Relaxed crystal structures

Pd4TlAs3 (Imm2), relaxed in r2SCAN:
{"group": "Imm2", "cell": {"a": 3.791, "b": 12.061, "c": 6.379}, "sites": [["Pd", "4d", 0, 0.1232, 0], ["Pd", "4d", 0, 0.3464, 0.1194], ["Tl", "2a", 0, 0, 0.4135], ["As", "2b", 0, 0.5, 0.3747], ["As", "4d", 0, 0.2847, 0.7348]]}

BaZn4GeAs2 (P4/mmm), relaxed in r2SCAN:
{"group": "P4/mmm", "cell": {"a": 4.164, "c": 9.708}, "sites": [["Ba", "1a", 0, 0, 0], ["Zn", "4i", 0, 0.5, 0.3471], ["Ge", "1b", 0, 0, 0.5], ["As", "2h", 0.5, 0.5, 0.1927]]}

Rh4InAs3 (Pm), relaxed in r2SCAN:
{"group": "Pm", "cell": {"a": 5.662, "b": 3.638, "c": 6.319, "beta": 90.2}, "sites": [["Rh", "1a", 0, 0, 0.01], ["Rh", "1a", 0.5127, 0, 0.9373], ["Rh", "1b", 0.9954, 0.5, 0.3843], ["Rh", "1b", 0.5223, 0.5, 0.495], ["In", "1a", 0.2036, 0, 0.624], ["As", "1a", 0.7072, 0, 0.2944], ["As", "1b", 0.3044, 0.5, 0.1244], ["As", "1b", 0.8163, 0.5, 0.7844]]}

Pd4InAs3 (Imm2), relaxed in r2SCAN:
{"group": "Imm2", "cell": {"a": 3.774, "b": 11.547, "c": 6.529}, "sites": [["Pd", "4d", 0, 0.1233, 0], ["Pd", "4d", 0, 0.3649, 0.0652], ["In", "2a", 0, 0, 0.3703], ["As", "2b", 0, 0.5, 0.3587], ["As", "4d", 0, 0.2775, 0.703]]}

NaMg4As3 (R-3m), relaxed in r2SCAN:
{"group": "R-3m", "cell": {"a": 4.381, "c": 33.428}, "sites": [["Na", "3a", 0, 0, 0], ["Mg", "6c", 0, 0, 0.1999], ["Mg", "6c", 0, 0, 0.4052], ["As", "3b", 0, 0, 0.5], ["As", "6c", 0, 0, 0.2764]]}

CaNi4As3 (P4/mmm), relaxed in r2SCAN:
{"group": "P4/mmm", "cell": {"a": 3.988, "c": 7.609}, "sites": [["Ca", "1a", 0, 0, 0], ["Ni", "4i", 0, 0.5, 0.3291], ["As", "1b", 0, 0, 0.5], ["As", "2h", 0.5, 0.5, 0.172]]}

CaNi4As3 (Pnma), relaxed in r2SCAN:
{"group": "Pnma", "cell": {"a": 11.756, "b": 3.745, "c": 11.246}, "sites": [["Ca", "4c", 0.3373, 0.25, 0.4295], ["Ni", "4c", 0.0115, 0.25, 0.3119], ["Ni", "4c", 0.0694, 0.25, 0.5315], ["Ni", "4c", 0.303, 0.25, 0.12], ["Ni", "4c", 0.3193, 0.25, 0.7253], ["As", "4c", 0.8734, 0.25, 0.5793], ["As", "4c", 0.1213, 0.25, 0.7288], ["As", "4c", 0.104, 0.25, 0.1295]]}

NaMg4As3 (P4/mmm), relaxed in r2SCAN:
{"group": "P4/mmm", "cell": {"a": 4.403, "c": 10.066}, "sites": [["Na", "1a", 0, 0, 0], ["Mg", "4i", 0, 0.5, 0.3319], ["As", "1b", 0, 0, 0.5], ["As", "2h", 0.5, 0.5, 0.1945]]}

RbMg4As3 (P4/mmm), relaxed in r2SCAN:
{"group": "P4/mmm", "cell": {"a": 4.452, "c": 10.555}, "sites": [["Rb", "1a", 0, 0, 0], ["Mg", "4i", 0, 0.5, 0.3404], ["As", "1b", 0, 0, 0.5], ["As", "2h", 0.5, 0.5, 0.2125]]}
